Relaxed structures from a DFT study of interstitial Hf near the interface of monoclinic HfO2(001) on amorphous SiO2

They can include metastable forms and reference structures, such as a clean host or a free molecule. Learned potentials proposed many of the starting structures, and made any amorphous part.

A periodic cell (Hf51O178Si39, charge +3, net moment 1 μB), relaxed in r2SCAN:
268
Lattice="11.4649 0 0 0.1224 11.5557 0 0 0 26.6217" pbc="T T T"
O 3.106 8.586 0.1
O 10.317 1.914 0.213
O 0.458 4.11 0.201
O 8.789 7.712 0.201
O 1.486 6.691 0.325
O 7.429 0.447 0.475
O 0.646 9.134 0.474
O 3.993 11.261 0.525
O 2.801 2.214 0.591
O 5.76 6.35 0.852
Hf 5.93 11.012 0.866
Hf 3.74 6.613 0.983
Hf 7.242 4.281 1.126
Hf 0.764 2.172 1.208
Hf 10.217 9.004 1.18
Hf 9.068 0.763 1.434
Hf 2.597 10.007 1.598
O 1.313 0.234 1.667
Hf 4.329 2.898 1.672
Hf 0.378 5.542 1.721
Hf 7.09 7.568 1.681
O 8.156 2.68 1.803
O 3.553 4.785 1.845
O 10.708 7.17 1.928
O 6.145 9.337 1.874
O 5.407 1.24 2.385
O 10.153 10.598 2.435
O 7.864 5.778 2.493
O 1.021 3.62 2.622
O 3.435 8.126 2.568
O 10.853 1.604 2.745
O 6.046 3.862 2.783
O 8.721 8.483 2.777
O 1.747 6.158 2.991
O 4.017 10.652 2.96
O 8.084 0.422 3.247
O 10.468 4.998 3.227
O 1.307 9.609 3.217
O 3.493 2.667 3.466
O 6.068 7.337 3.454
Hf 7.142 2.199 3.709
Hf 0.408 11.452 3.688
Hf 9.583 6.782 3.78
Hf 4.985 9.074 3.839
Hf 2.627 4.513 3.903
Hf 4.046 0.789 4.182
Hf 10.905 3.218 4.204
Hf 1.855 7.861 4.195
Hf 8.718 10.165 4.172
Hf 6.372 5.484 4.259
O 2.003 0.572 4.463
O 8.89 2.902 4.491
O 6.734 9.862 4.504
O 4.371 5.258 4.553
O 11.297 7.464 4.557
O 10.63 10.449 5.045
O 5.935 1.182 5.074
O 1.348 3.506 5.202
O 8.299 5.806 5.15
O 3.737 8.108 5.203
O 11.223 1.351 5.351
O 6.658 3.643 5.382
O 9.028 8.273 5.411
O 4.487 10.563 5.446
O 2.124 5.959 5.508
O 1.438 8.877 5.939
O 8.353 11.183 5.941
O 3.658 1.841 6.008
O 10.542 4.273 5.976
O 6.024 6.467 6.076
Hf 1.642 1.607 6.376
Hf 8.541 3.932 6.402
Hf 10.914 8.511 6.397
Hf 6.357 10.829 6.396
Hf 3.991 6.229 6.478
Hf 9.971 0.311 6.769
Hf 5.371 2.615 6.797
Hf 3.179 9.536 6.835
Hf 0.817 4.941 6.885
Hf 7.769 7.229 6.851
O 6.776 8.999 7.143
O 2.205 11.319 7.103
O 9.04 2.129 7.164
O 4.428 4.402 7.188
O 11.379 6.753 7.266
O 6.274 0.919 7.711
O 10.942 10.161 7.671
O 1.708 3.22 7.777
O 8.634 5.527 7.804
O 4.067 7.836 7.824
O 0.157 1.172 7.985
O 7.069 3.504 8.023
O 4.847 10.396 8.012
O 2.509 5.791 8.115
O 9.408 8.086 8.061
O 9.01 11.539 8.548
O 4.35 2.323 8.6
O 2.054 9.177 8.552
O 11.202 4.604 8.669
O 6.734 6.928 8.723
Hf 1.154 11.003 8.947
Hf 7.978 1.771 8.974
Hf 5.732 8.699 9.03
Hf 3.388 4.097 9.065
Hf 10.286 6.428 9.133
Hf 4.76 0.491 9.369
Hf 0.215 2.79 9.446
Hf 9.432 9.722 9.419
Hf 7.15 5.101 9.503
Hf 2.559 7.449 9.541
O 2.764 0.149 9.728
O 7.44 9.477 9.754
O 9.691 2.345 9.924
O 5.146 4.785 9.924
O 0.586 7 9.979
O 6.649 0.765 10.317
O 11.319 10.036 10.253
O 2.079 3.089 10.363
O 4.5 7.641 10.446
O 9.026 5.309 10.45
O 0.517 0.902 10.582
O 7.397 3.211 10.588
O 5.198 10.15 10.591
O 2.894 5.519 10.719
O 9.736 7.872 10.727
O 4.371 1.549 11.125
O 2.187 8.768 11.153
O 9.024 10.886 11.174
O 11.308 3.779 11.311
O 6.766 6.013 11.543
Hf 2.364 1.132 11.596
Hf 9.274 3.557 11.667
Hf 4.76 5.832 11.721
Hf 0.172 8.207 11.748
Hf 7.111 10.413 11.665
Hf 6.178 2.136 11.867
Hf 10.798 11.477 11.886
Hf 3.924 9.397 11.984
Hf 1.604 4.516 12.11
Hf 8.441 6.961 12.396
O 7.547 8.685 12.361
O 3.1 11.077 12.419
O 5.049 3.789 12.59
O 1.511 6.84 12.653
O 11.07 9.784 12.765
O 9.692 1.6 12.856
O 2.581 2.817 12.901
O 7.27 0.615 12.95
O 4.086 7.613 13.043
O 7.661 3.022 13.102
O 10.508 7.036 13.138
O 0.762 0.633 13.165
O 9.394 4.893 13.155
O 5.532 10.448 13.177
O 3.316 5.319 13.372
Si 4.024 3.019 13.632
O 4.821 1.525 13.66
Si 8.306 1.661 13.718
O 0.501 4.723 13.702
Si 2.773 6.831 13.662
Si 10.643 5.585 13.95
O 1.691 9.843 14.312
Si 5.224 11.551 14.328
O 8.027 6.919 14.35
Si 0.918 11.303 14.51
O 2.399 7.425 15.124
O 10.879 11.039 15.11
O 3.838 3.356 15.164
O 4.022 10.957 15.196
O 8.264 1.675 15.343
O 6.187 0.282 15.482
O 9.043 9.094 15.474
O 10.528 5.606 15.551
Si 1.675 8.81 15.575
O 1.626 0.468 15.723
Si 8.175 7.726 15.721
O 0.117 8.616 15.921
Si 10.411 9.748 15.992
Si 6.93 1.454 16.294
O 6.743 8.164 16.313
O 6.072 2.843 16.439
Si 2.952 11.14 16.372
Si 4.642 3.63 16.526
O 4.675 5.245 16.66
O 2.416 9.646 16.772
O 8.835 6.867 16.958
Si 10.173 5.975 17.069
O 4.501 7.841 17.449
O 10.24 10.239 17.516
O 3.447 0.375 17.639
O 3.723 3.034 17.717
Si 4.023 6.307 17.716
Si 5.993 8.466 17.69
O 7.19 0.886 17.796
O 2.418 6.237 17.822
O 11.33 6.856 17.792
O 10.067 4.649 18.035
O 6.192 10.043 18.009
Si 3.105 1.743 18.43
O 1.518 1.837 18.668
Si 1.12 6.519 18.738
Si 7.041 11.174 18.79
O 6.517 7.731 19.047
O 4.632 5.829 19.135
Si 10.096 10.622 19.058
O 10.773 0.444 19.358
O 8.495 10.732 19.387
Si 10.723 4.446 19.52
O 0.69 5.213 19.603
O 1.403 7.771 19.726
Si 0.365 1.575 19.772
O 3.834 1.657 19.886
O 7.087 5.363 19.93
Si 5.912 6.476 19.855
O 10.983 2.919 19.969
O 10.849 9.518 19.994
O 5.927 0.022 20.056
O 9.693 5.064 20.604
Si 0.795 8.98 20.572
O 1.959 10.178 20.607
Si 4.904 0.968 20.821
Si 8.185 5.195 21.1
O 1.181 1.129 21.158
O 5.307 6.927 21.313
Si 2.041 11.366 21.69
O 5.743 1.901 21.816
O 7.749 3.827 21.906
O 3.695 0.264 22.023
O 5.151 4.381 21.959
O 8.047 6.555 21.981
O 0.556 8.54 22.128
Si 6.296 3.329 22.383
Si 4.934 5.899 22.499
O 3.446 5.977 23.11
O 1.371 10.806 23.055
Si 7.356 7.063 23.349
O 5.915 10.97 23.298
O 6.868 8.591 23.453
Si 0.682 9.36 23.508
Si 4.405 0.09 23.633
O 6.05 6.144 23.669
O 6.356 3.165 24.005
O 10.746 9.761 24.194
Si 6.815 9.982 24.263
O 8.29 10.603 24.251
O 10.025 0.795 24.449
O 8.527 6.85 24.414
O 3.41 10.883 24.431
O 1.438 5.011 24.5
Si 3.049 5.242 24.504
O 10.747 3.422 24.634
O 3.789 3.78 24.592
O 1.42 8.411 24.62
O 4.567 1.393 24.695
Si 9.734 10.824 24.865
Si 5.111 2.961 24.994
Si 10.802 1.924 25.262
Si 0.105 4.663 25.318
O 0.884 1.513 25.574
O 10.666 6.007 25.607
O 3.634 6.072 25.725
O 6.186 9.995 25.745
Si 9.093 6.416 25.816
Hf 2.626 0.533 25.884
Si 1.621 8.15 26.208
O 8.382 5.109 26.409
O 9.775 10.621 26.493
O 5.612 3.23 26.551

A periodic cell (Hf51O178Si39, charge +4), relaxed in r2SCAN:
268
Lattice="11.4649 0 0 0.1224 11.5557 0 0 0 26.6217" pbc="T T T"
O 0.595 4.111 0.048
O 10.547 1.75 0.122
O 1.521 6.886 0.135
O 7.88 8.807 0.074
O 3.797 11.051 0.193
O 0.877 9.38 0.385
O 9.71 5.236 0.545
O 7.468 0.213 0.583
O 2.938 2.277 0.62
O 5.457 6.984 0.593
Hf 3.547 6.649 0.905
Hf 10.006 9.008 0.983
Hf 7.758 4.479 1.065
Hf 5.76 11.505 1.086
Hf 0.855 2.24 1.18
Hf 9.165 0.775 1.399
Hf 4.531 3.207 1.607
Hf 0.192 5.588 1.606
Hf 6.827 7.885 1.634
O 8.342 2.748 1.683
Hf 2.378 10.154 1.686
O 1.288 0.358 1.783
O 3.734 4.981 1.948
O 5.932 9.681 1.87
O 10.771 7.394 1.973
O 5.518 1.496 2.345
O 7.793 6.1 2.311
O 3.288 8.371 2.298
O 10.173 10.694 2.373
O 0.998 3.762 2.532
O 6.303 4.037 2.644
O 8.644 8.637 2.648
O 10.848 1.758 2.701
O 1.73 6.27 2.803
O 3.981 10.995 2.793
O 8.131 0.58 3.235
O 10.432 5.146 3.199
O 3.576 2.855 3.332
O 1.287 9.776 3.314
O 5.862 7.515 3.4
Hf 0.194 0.068 3.714
Hf 7.185 2.352 3.7
Hf 9.533 6.979 3.705
Hf 2.59 4.664 3.838
Hf 4.888 9.322 3.755
Hf 8.677 10.296 4.116
Hf 3.958 1.016 4.202
Hf 10.897 3.361 4.17
Hf 6.323 5.664 4.188
Hf 1.754 7.927 4.157
O 1.946 0.771 4.442
O 8.89 3.066 4.441
O 6.663 10.001 4.435
O 4.347 5.331 4.533
O 11.241 7.552 4.56
O 5.898 1.35 5.009
O 8.243 5.947 5.029
O 10.563 10.577 5.027
O 1.33 3.631 5.134
O 3.647 8.255 5.058
O 11.157 1.491 5.323
O 6.632 3.796 5.318
O 8.973 8.41 5.325
O 2.078 6.091 5.409
O 4.406 10.723 5.353
O 10.513 4.396 5.933
O 1.375 8.944 5.921
O 8.288 11.302 5.885
O 3.604 2.015 5.979
O 5.976 6.618 5.998
Hf 6.297 10.96 6.346
Hf 1.575 1.739 6.373
Hf 8.507 4.071 6.362
Hf 3.951 6.351 6.422
Hf 10.853 8.625 6.386
Hf 9.898 0.425 6.754
Hf 5.35 2.772 6.775
Hf 7.711 7.366 6.804
Hf 3.107 9.655 6.779
Hf 0.771 5.072 6.865
O 2.14 11.438 7.042
O 8.968 2.248 7.103
O 6.738 9.142 7.093
O 4.405 4.552 7.163
O 11.333 6.87 7.24
O 6.22 1.045 7.649
O 10.892 10.277 7.637
O 1.663 3.344 7.739
O 8.584 5.663 7.714
O 4.024 7.965 7.728
O 0.098 1.287 7.949
O 4.788 10.521 7.937
O 7.021 3.632 7.972
O 2.459 5.911 8.046
O 9.352 8.203 8.013
O 8.816 0.083 8.504
O 2.021 9.302 8.512
O 4.317 2.456 8.562
O 11.154 4.71 8.616
O 6.67 7.042 8.648
Hf 7.91 1.884 8.936
Hf 1.093 11.114 8.923
Hf 3.336 4.221 9.038
Hf 5.668 8.819 8.98
Hf 10.221 6.529 9.107
Hf 4.694 0.606 9.33
Hf 0.163 2.9 9.427
Hf 9.375 9.828 9.406
Hf 7.09 5.224 9.47
Hf 2.487 7.56 9.512
O 2.7 0.287 9.666
O 7.385 9.548 9.733
O 9.636 2.442 9.854
O 5.094 4.901 9.887
O 0.527 7.085 9.939
O 11.266 10.141 10.211
O 6.594 0.865 10.261
O 2.036 3.197 10.331
O 8.974 5.36 10.342
O 4.441 7.753 10.384
O 7.329 3.307 10.538
O 5.133 10.255 10.528
O 0.458 1.006 10.562
O 2.841 5.628 10.67
O 9.683 7.938 10.71
O 4.315 1.631 11.093
O 2.115 8.832 11.122
O 8.975 10.969 11.143
O 11.252 3.871 11.266
O 6.721 6.13 11.501
Hf 2.306 1.24 11.581
Hf 9.207 3.625 11.608
Hf 7.051 10.5 11.636
Hf 4.707 5.928 11.69
Hf 0.102 8.248 11.746
Hf 6.123 2.22 11.835
Hf 3.867 9.482 11.936
Hf 10.761 11.55 11.878
Hf 1.552 4.611 12.091
O 3.007 11.146 12.334
O 7.492 8.793 12.383
O 5.007 3.893 12.521
Hf 8.363 7.06 12.46
O 1.448 6.885 12.613
O 11.011 9.835 12.717
O 9.642 1.682 12.789
O 7.219 0.689 12.889
O 2.551 2.917 12.89
O 9.311 4.993 13.043
O 4.009 7.701 13.002
O 7.617 3.087 13.063
O 5.438 10.55 13.111
O 0.724 0.704 13.161
O 10.442 7.105 13.2
O 3.266 5.406 13.324
O 4.8 1.642 13.632
Si 4.005 3.145 13.607
Si 2.705 6.91 13.639
Si 8.263 1.72 13.673
O 0.425 4.788 13.665
Si 10.54 5.6 13.937
Si 5.043 0.089 14.288
O 1.616 9.897 14.299
O 7.949 6.938 14.393
Si 0.859 11.365 14.511
O 10.784 11.102 15.006
O 3.904 3.564 15.12
O 2.297 7.476 15.095
O 3.916 11.136 15.126
O 8.241 1.678 15.288
O 6.173 0.264 15.411
O 8.982 9.117 15.364
O 10.285 5.372 15.507
Si 1.615 8.877 15.579
O 1.516 0.478 15.782
Si 8.193 7.74 15.769
Si 10.306 9.836 15.924
O 11.528 8.752 15.998
Si 6.922 1.412 16.258
O 6.062 2.788 16.402
Si 2.913 11.2 16.38
Si 4.682 3.637 16.53
O 6.795 8.044 16.496
O 2.462 9.666 16.729
O 4.89 5.208 16.836
Si 10.204 5.883 17.034
O 9.031 6.987 16.962
O 9.982 10.402 17.384
O 0.155 6.536 17.462
O 3.659 3.032 17.613
O 3.442 0.389 17.651
O 7.183 0.841 17.746
O 4.571 7.756 17.675
Si 4.212 6.193 17.937
Si 6.051 8.414 17.864
O 2.629 5.986 18.015
O 6.202 10.006 18.027
O 9.946 4.721 18.17
Si 3.128 1.774 18.45
O 1.536 1.825 18.69
Si 1.203 6.329 18.663
Si 7.001 11.181 18.799
Si 9.996 10.62 18.965
O 10.784 0.353 19.293
O 6.589 7.772 19.283
O 4.877 5.757 19.356
O 8.443 10.767 19.431
O 1.309 7.671 19.547
Si 10.696 4.379 19.589
O 0.668 5.125 19.605
Si 0.351 1.497 19.745
O 10.691 9.354 19.709
O 3.96 1.809 19.838
O 10.922 2.821 19.902
O 5.878 0.012 20.017
Si 6.086 6.49 20.119
O 7.335 5.502 20.336
Si 0.637 8.883 20.333
O 1.729 10.094 20.359
Si 4.739 0.804 20.823
O 9.814 4.901 20.857
O 1.105 1.017 21.129
Si 8.334 4.901 21.436
Si 2.055 11.216 21.478
O 5.46 6.795 21.628
O 3.668 11.491 21.553
O 7.812 3.389 21.835
O 0.355 8.452 21.892
O 5.6 1.605 21.971
O 5.345 4.153 22.075
Si 6.367 2.944 22.405
Si 5.056 5.626 22.651
O 8.277 5.879 22.77
O 1.438 10.621 22.895
O 3.557 5.572 23.244
Si 0.512 9.318 23.227
O 10.542 9.729 23.86
O 5.951 5.763 24.022
Si 7.423 6.398 24.023
O 6.602 2.817 24.055
O 7.287 7.999 24.199
O 10.031 0.664 24.338
O 1.704 4.232 24.323
O 1.174 8.398 24.414
O 3.619 11.091 24.426
O 10.869 3.075 24.491
Si 3.212 4.716 24.561
O 8.102 10.437 24.574
O 4.047 3.185 24.725
O 10.868 5.617 24.803
Si 9.687 10.727 24.77
Si 0.285 4.3 25.057
Si 10.992 1.629 25.159
Si 7.261 9.231 25.231
Si 5.628 2.852 25.299
Hf 3.143 1.243 25.447
O 1.14 1.335 25.432
O 8.166 5.856 25.404
O 5.699 9.741 25.543
Si 4.099 10.015 25.506
Si 9.733 6.176 25.807
O 3.557 5.441 25.918
O 5.21 1.432 26.017
Si 1.515 8.3 25.959
O 3.2 8.708 25.977
O 10.113 7.7 26.053
O 9.968 10.678 26.384
O 6.072 3.769 26.582

A periodic cell (Hf51O178Si39, charge +3, net moment 1 μB), relaxed in r2SCAN:
268
Lattice="11.4649 0 0 0.1224 11.5557 0 0 0 26.6217" pbc="T T T"
O 3.262 8.746 0.037
O 0.528 4.09 0.071
O 7.968 8.672 0.059
O 10.363 1.901 0.163
O 6.223 4.072 0.286
O 1.199 6.774 0.252
O 9.646 5.347 0.446
O 0.585 9.277 0.541
O 7.386 0.169 0.632
O 2.786 2.367 0.63
O 5.357 7.009 0.722
Hf 3.41 6.75 0.922
Hf 5.655 11.528 1.034
Hf 9.9 9.09 1.136
Hf 0.745 2.215 1.207
Hf 7.785 4.458 1.277
Hf 4.692 3.261 1.383
Hf 9.073 0.788 1.452
Hf 0.098 5.539 1.642
Hf 2.308 10.036 1.603
O 1.229 0.286 1.681
O 3.621 4.921 1.748
Hf 6.752 7.891 1.685
O 8.295 2.66 1.853
O 5.881 9.698 1.871
O 10.565 7.357 1.964
O 5.49 1.473 2.36
O 7.73 6.157 2.446
O 10.115 10.677 2.426
O 3.196 8.334 2.534
O 0.886 3.735 2.558
O 3.903 11.005 2.636
O 10.81 1.693 2.734
O 8.55 8.68 2.733
O 6.292 4.017 2.823
O 1.656 6.236 2.803
O 10.274 5.093 3.197
O 8.091 0.541 3.294
O 3.6 2.878 3.253
O 1.228 9.741 3.277
O 5.836 7.559 3.479
Hf 0.188 0.015 3.708
Hf 2.603 4.602 3.746
Hf 9.454 6.97 3.744
Hf 7.147 2.325 3.764
Hf 4.811 9.338 3.753
Hf 3.931 1.067 4.091
Hf 10.857 3.335 4.199
Hf 6.29 5.67 4.22
Hf 1.75 7.89 4.177
Hf 8.616 10.295 4.176
O 1.922 0.785 4.384
O 8.86 3.021 4.525
O 4.301 5.376 4.488
O 11.198 7.543 4.545
O 6.604 10.017 4.46
O 5.843 1.318 5.035
O 1.313 3.632 5.11
O 8.211 5.933 5.112
O 3.637 8.25 5.14
O 10.531 10.575 5.053
O 11.148 1.475 5.34
O 4.327 10.734 5.302
O 6.605 3.782 5.395
O 2.048 6.085 5.408
O 8.933 8.397 5.369
O 3.575 2.032 5.918
O 10.493 4.392 5.948
O 1.339 8.962 5.908
O 8.244 11.291 5.95
O 5.94 6.585 6.058
Hf 1.569 1.739 6.343
Hf 6.232 10.959 6.334
Hf 8.476 4.059 6.4
Hf 3.912 6.351 6.418
Hf 10.829 8.614 6.378
Hf 9.883 0.418 6.765
Hf 5.309 2.752 6.766
Hf 0.761 5.066 6.838
Hf 7.681 7.35 6.833
Hf 3.08 9.649 6.77
O 2.115 11.439 7.029
O 8.964 2.242 7.143
O 4.359 4.531 7.147
O 6.691 9.124 7.095
O 11.312 6.862 7.239
O 10.867 10.264 7.65
O 6.194 1.036 7.667
O 1.638 3.338 7.722
O 8.566 5.647 7.778
O 3.991 7.952 7.764
O 4.752 10.519 7.92
O 0.084 1.281 7.957
O 7 3.618 8.008
O 2.435 5.906 8.046
O 9.335 8.189 8.028
O 8.822 0.086 8.536
O 4.266 2.432 8.548
O 1.988 9.294 8.504
O 11.141 4.707 8.623
O 6.659 7.038 8.689
Hf 1.078 11.111 8.912
Hf 7.901 1.876 8.95
Hf 3.319 4.212 9.019
Hf 5.652 8.811 8.974
Hf 10.218 6.522 9.108
Hf 4.687 0.597 9.324
Hf 0.146 2.894 9.415
Hf 9.371 9.819 9.4
Hf 7.087 5.209 9.487
Hf 2.488 7.556 9.495
O 2.691 0.261 9.668
O 7.375 9.551 9.723
O 9.625 2.443 9.879
O 5.083 4.885 9.878
O 0.525 7.088 9.937
O 11.261 10.135 10.218
O 6.583 0.849 10.271
O 2.022 3.185 10.315
O 8.967 5.39 10.417
O 4.434 7.741 10.394
O 5.122 10.245 10.521
O 0.45 0.999 10.561
O 7.328 3.3 10.558
O 2.831 5.618 10.658
O 9.683 7.946 10.708
O 4.306 1.629 11.08
O 2.117 8.84 11.113
O 8.966 10.953 11.152
O 11.249 3.866 11.27
O 6.708 6.103 11.515
Hf 2.301 1.218 11.564
Hf 9.21 3.622 11.633
Hf 7.052 10.473 11.629
Hf 4.7 5.915 11.679
Hf 0.115 8.257 11.733
Hf 6.119 2.2 11.835
Hf 3.864 9.469 11.932
Hf 10.751 11.541 11.87
Hf 1.554 4.596 12.066
O 3.022 11.142 12.347
Hf 8.395 7.029 12.401
O 7.501 8.755 12.358
O 4.999 3.864 12.523
O 1.464 6.895 12.61
O 11.002 9.832 12.724
O 9.636 1.668 12.806
O 7.214 0.673 12.897
O 2.536 2.895 12.866
O 4.023 7.689 12.999
O 7.604 3.076 13.071
O 9.348 4.939 13.116
O 10.469 7.075 13.141
O 5.455 10.52 13.106
O 0.71 0.674 13.157
O 3.274 5.388 13.309
O 4.777 1.601 13.617
Si 3.986 3.105 13.588
Si 2.722 6.892 13.628
Si 8.252 1.71 13.677
O 0.464 4.779 13.661
Si 10.59 5.606 13.942
Si 5.041 0.057 14.277
O 1.627 9.861 14.281
O 8.045 6.925 14.355
Si 0.859 11.326 14.497
O 3.853 3.487 15.107
O 2.339 7.444 15.098
O 3.936 11.044 15.114
O 10.806 11.05 15.053
O 8.222 1.688 15.295
O 6.152 0.276 15.413
O 10.457 5.491 15.54
O 8.975 9.106 15.493
Si 1.626 8.834 15.556
O 1.546 0.461 15.739
Si 8.204 7.684 15.758
O 11.534 8.648 15.918
Si 10.354 9.777 15.971
Si 6.902 1.421 16.26
O 6.024 2.789 16.425
O 6.747 7.931 16.381
Si 2.917 11.164 16.351
Si 4.625 3.622 16.513
O 4.774 5.215 16.741
O 2.423 9.647 16.726
O 8.966 6.895 16.983
Si 10.237 5.906 17.08
O 10.209 10.307 17.474
O 3.463 0.368 17.602
O 3.61 3.027 17.611
O 4.554 7.78 17.612
O 7.204 0.831 17.734
O 11.523 6.692 17.674
Si 6.065 8.376 17.759
Si 4.163 6.222 17.863
O 6.316 9.957 17.876
O 2.575 6.101 17.998
O 10.057 4.644 18.126
Si 3.147 1.73 18.436
O 1.568 1.736 18.747
Si 7.051 11.115 18.731
Si 1.197 6.386 18.768
Si 10.077 10.573 19.042
O 4.875 5.731 19.237
O 6.617 7.728 19.163
O 10.811 0.33 19.42
O 8.491 10.713 19.378
Si 10.769 4.343 19.577
O 0.743 5.083 19.614
Si 0.409 1.458 19.841
O 4.033 1.746 19.782
O 1.34 7.642 19.772
O 10.749 9.351 19.884
O 5.994 11.399 19.924
O 11.001 2.801 19.972
Si 6.107 6.44 19.987
O 7.346 5.426 20.168
Si 0.698 8.898 20.519
O 1.809 10.091 20.516
Si 4.854 0.766 20.756
O 9.85 4.938 20.777
O 1.183 0.996 21.228
Si 8.364 4.998 21.337
O 5.504 6.767 21.483
Si 2.202 11.238 21.591
O 3.811 11.498 21.584
O 5.862 1.614 21.704
O 7.875 3.543 21.923
O 5.324 4.122 21.988
O 0.442 8.556 22.105
Si 6.417 2.974 22.332
Si 5.085 5.623 22.539
O 8.308 6.154 22.509
O 3.586 5.682 23.11
O 1.719 10.656 23.092
Si 0.668 9.429 23.427
O 6.058 5.795 23.842
Si 7.46 6.563 23.811
O 6.462 2.696 23.967
O 10.709 9.951 24.011
O 3.984 1.558 24.075
O 7.158 8.13 24.096
O 9.815 0.811 24.41
O 1.817 4.32 24.409
O 10.913 3.156 24.461
Si 3.263 5.055 24.565
O 8.132 10.418 24.615
O 1.232 8.481 24.65
Si 5.118 2.511 24.797
O 10.994 5.68 24.768
Si 9.671 10.835 24.86
O 4.268 3.865 25.064
Si 0.371 4.337 25.071
O 8.327 6.131 25.118
Si 10.821 1.75 25.21
Si 7.282 9.219 25.266
O 0.903 1.262 25.507
Hf 2.881 1.237 25.63
Si 4.113 9.616 25.595
O 3.347 6.165 25.678
Si 9.799 6.223 25.701
O 5.764 9.76 25.706
O 10.406 7.769 25.965
Si 0.626 8.051 26.078
O 5.094 1.747 26.292
O 3.713 11.07 26.418
O 9.902 10.761 26.474
